Relaxed structures: Cmcm Gd3NbO7(010) on P21/c TaON(100)

1 cell of Gd3NbO7(010) on 2 of TaON(100), with [001] along [011]; the film is strained by −1.9% and −4.9% in the plane and +2.4% along its normal. The learned potential PET-MAD placed the film on the substrate, for up to three pairs of terminations. DFT then relaxed up to 6 Å on each side of the interface, with the rest of the substrate held and the rest of the film rigid, and the same atoms of each slab alone.

The interface (24 Gd, 32 N, 8 Nb, 88 O and 32 Ta atoms), relaxed in r2SCAN+rVV10:
184
Lattice="5.0313 5.1739 0 -5.0313 5.1739 0 0 0 56" pbc="T T F"
O 1.349 2.797 6.6
O -3.862 5.383 6.6
O 1.169 5.383 6.6
O 1.348 7.971 6.6
Ta 0.358 3.987 7.745
Ta -2.874 6.575 7.742
Ta 2.157 6.575 7.742
Ta 0.358 9.161 7.745
N -1.252 2.757 8.335
N -1.264 5.346 8.333
N 3.767 5.346 8.333
N -1.252 7.931 8.335
N 1.22 2.645 9.088
N -3.737 5.233 9.087
N 1.295 5.233 9.087
N 1.22 7.819 9.088
Ta -0.277 1.399 9.702
Ta -2.238 3.986 9.7
Ta 2.793 3.986 9.7
Ta -0.277 6.573 9.702
O -1.636 2.288 10.828
O -0.88 4.875 10.827
O 4.152 4.875 10.827
O -1.636 7.462 10.828
O 0.858 1.373 11.48
O -3.372 3.96 11.479
O 1.659 3.96 11.479
O 0.857 6.547 11.48
Ta 0.225 4.829 12.584
Ta -2.74 7.416 12.584
Ta 2.291 7.416 12.584
Ta 0.225 10.003 12.584
N -1.226 3.582 13.315
N -1.29 6.169 13.315
N 3.742 6.169 13.315
N -1.226 8.756 13.315
N 1.226 3.473 13.875
N -3.742 6.06 13.875
N 1.29 6.06 13.875
N 1.226 8.647 13.875
Ta -0.225 2.226 14.606
Ta -2.291 4.813 14.606
Ta 2.74 4.813 14.606
Ta -0.225 7.4 14.606
O -1.652 3.083 15.73
O -0.864 5.67 15.73
O 4.168 5.67 15.73
O -1.652 8.257 15.73
O 0.864 2.208 16.348
O -3.379 4.795 16.348
O 1.652 4.795 16.348
O 0.864 7.382 16.348
Ta 0.225 0.478 17.472
Ta -2.74 3.065 17.472
Ta 2.291 3.065 17.472
Ta 0.225 5.652 17.472
N -1.29 1.818 18.203
N -1.226 4.405 18.203
N 3.805 4.405 18.203
N -1.29 6.992 18.203
N 1.29 1.709 18.763
N -3.805 4.296 18.763
N 1.226 4.296 18.763
N 1.29 6.883 18.763
Ta -0.225 3.049 19.494
Ta -2.291 5.636 19.494
Ta 2.74 5.636 19.494
Ta -0.225 8.223 19.494
O -0.858 1.317 20.617
O -1.656 3.903 20.609
O 3.38 3.914 20.62
O -0.848 6.489 20.599
O -3.395 5.61 21.206
O 0.866 8.192 21.238
O 0.884 3.025 21.27
O 1.666 5.617 21.264
Ta 0.254 1.301 22.361
Ta -2.805 3.904 22.357
Ta 2.29 3.888 22.384
Ta 0.248 6.489 22.36
N -1.296 2.65 23.033
N -1.211 5.216 22.984
N -1.303 7.791 22.98
N 3.809 5.234 23.081
N -3.789 5.16 23.605
N 1.225 5.141 23.735
N 1.253 7.725 23.731
N 1.25 2.556 23.786
Ta -0.346 3.925 24.303
Ta -2.189 6.541 24.294
Ta 2.799 6.479 24.302
Ta -0.282 9.121 24.57
O -1.448 5 25.482
O -1.236 7.622 25.511
O -1.171 2.466 25.58
O 3.431 5.124 25.576
O 0.816 9.492 26.046
Gd -2.458 3.753 27.341
Gd -0.201 0.765 27.375
O 1.448 2.144 28.445
O -1.354 2.255 28.431
O 0.914 7.503 28.514
O 3.651 4.544 28.613
O -1.267 5.166 28.577
O -3.836 4.838 28.877
Nb -2.562 6.17 29.65
Nb -0.074 8.688 29.664
Gd -0.056 3.405 29.877
Gd 2.414 6.275 29.887
O -1.332 7.432 30.475
O 1.286 1.847 31.075
O 1.175 4.838 31.079
O -1.886 4.982 31.131
O 1.078 7.846 31.11
O -1.331 2.259 31.242
O 4.253 4.697 31.16
Gd 2.57 3.464 32.257
Gd -0.203 6.226 32.259
Gd -0.127 1.034 32.674
Gd -2.532 3.478 32.681
O -1.331 7.43 33.715
O -3.847 4.844 33.792
O 1.102 2.683 33.867
O -0.876 4.75 33.851
O 3.244 4.936 33.855
O 1.267 7.006 33.866
O -1.329 2.257 34.402
Nb -0.074 3.554 35.179
Gd -2.591 6.139 35.182
Nb 2.442 6.138 35.179
Gd -0.074 8.724 35.181
O 1.186 4.843 35.963
O 0.728 2.351 36.507
O -1.25 4.418 36.494
O 3.616 5.273 36.495
O 1.639 7.337 36.508
O -3.848 4.843 36.646
O -1.331 7.431 36.57
Gd 2.353 3.645 37.683
Gd 0.016 6.042 37.685
Gd 0.016 0.87 38.074
Gd -2.68 3.644 38.075
O 1.185 4.843 39.113
O 1.64 2.163 39.249
O -1.331 2.257 39.19
O 3.783 4.419 39.264
O -1.414 5.27 39.264
O 0.728 7.523 39.253
O -3.845 4.844 39.8
Gd -0.076 3.552 40.58
Nb -2.589 6.141 40.577
Gd 2.442 6.137 40.579
Nb -0.074 8.725 40.577
O -1.33 7.43 41.361
O 1.265 1.831 41.892
O 4.154 4.75 41.906
O -1.788 4.938 41.905
O 1.101 7.86 41.893
O -1.332 2.257 42.044
O 1.184 4.844 41.968
Gd 2.493 3.473 43.078
Gd -0.12 6.215 43.081
Gd -0.168 1.054 43.448
Gd -2.494 3.462 43.448
O -0.826 4.708 44.548
O 3.19 4.985 44.545
O -1.33 7.432 44.504
O 1.092 2.657 44.595
O 1.278 7.038 44.597
O -3.847 4.845 44.718
O -1.328 2.258 45.122
Gd -2.621 6.308 45.861
Gd -0.035 8.55 45.862
Nb -0.173 3.542 46.006
Nb 2.55 6.147 46.004
O 1.187 4.845 46.628
O -1.348 4.558 47.145
O 3.723 5.132 47.142
O 0.859 2.342 47.176
O 1.516 7.346 47.176
O -1.328 7.431 47.402
Gd 2.307 3.719 48.218
Gd 0.068 5.967 48.22
O 1.182 4.837 49.545

The strained slab of Cmcm Gd3NbO7(010) alone (24 Gd, 8 Nb and 56 O atoms), relaxed in r2SCAN+rVV10:
88
Lattice="5.0313 5.1739 0 -5.0313 5.1739 0 0 0 38.4" pbc="T T F"
O -3.869 4.818 7.369
Gd 0.034 0.768 8.728
Gd -2.738 3.696 8.728
O -1.352 2.232 9.628
O 1.498 2.15 9.835
O 0.829 7.488 9.835
O 3.669 4.51 9.864
O -1.343 5.13 9.863
O -3.868 4.819 10.343
Nb -2.539 6.133 11.012
Nb -0.165 8.679 11.014
Gd -0.113 3.408 11.154
Gd 2.438 6.228 11.151
O -1.353 7.406 11.875
O 1.163 4.819 12.34
O 1.266 1.789 12.431
O 1.059 7.85 12.431
O -1.354 2.231 12.521
O 4.155 4.703 12.452
O -1.828 4.933 12.45
Gd 2.516 3.431 13.588
Gd -0.189 6.207 13.586
Gd -0.159 1.012 13.993
Gd -2.546 3.452 13.992
O -1.352 7.405 15.035
O -3.868 4.819 15.112
O 1.081 2.658 15.187
O -0.897 4.725 15.171
O 3.223 4.911 15.175
O 1.246 6.981 15.186
O -1.351 2.232 15.722
Nb -0.095 3.528 16.499
Gd -2.613 6.114 16.502
Nb 2.42 6.113 16.499
Gd -0.095 8.699 16.501
O 1.165 4.818 17.283
O 0.706 2.325 17.827
O -1.272 4.393 17.814
O 3.595 5.248 17.815
O 1.617 7.312 17.828
O -1.352 7.405 17.89
O -3.869 4.818 17.966
Gd 2.331 3.62 19.003
Gd -0.005 6.017 19.005
Gd -0.005 0.845 19.394
Gd -2.701 3.619 19.395
O 1.164 4.818 20.433
O -1.352 2.232 20.51
O 1.618 2.138 20.569
O 3.761 4.394 20.584
O -1.435 5.245 20.584
O 0.707 7.498 20.573
O -3.866 4.819 21.12
Gd -0.097 3.527 21.9
Nb -2.61 6.115 21.897
Gd 2.42 6.112 21.899
Nb -0.095 8.7 21.897
O -1.351 7.405 22.681
O 1.244 1.806 23.212
O 4.133 4.725 23.226
O -1.809 4.912 23.225
O 1.079 7.835 23.213
O 1.163 4.819 23.288
O -1.353 2.231 23.364
Gd 2.471 3.448 24.398
Gd -0.141 6.19 24.401
Gd -0.189 1.029 24.768
Gd -2.515 3.437 24.768
O -1.352 7.407 25.824
O 1.071 2.632 25.915
O -0.847 4.683 25.869
O 3.169 4.96 25.865
O 1.256 7.013 25.917
O -3.868 4.82 26.038
O -1.35 2.233 26.442
Gd -2.642 6.283 27.181
Gd -0.056 8.525 27.182
Nb -0.195 3.517 27.326
Nb 2.529 6.122 27.324
O 1.166 4.819 27.948
O 0.838 2.317 28.497
O -1.37 4.532 28.465
O 3.702 5.107 28.462
O 1.494 7.32 28.496
O -1.349 7.405 28.722
Gd 2.285 3.694 29.538
Gd 0.047 5.942 29.54
O 1.161 4.812 30.865
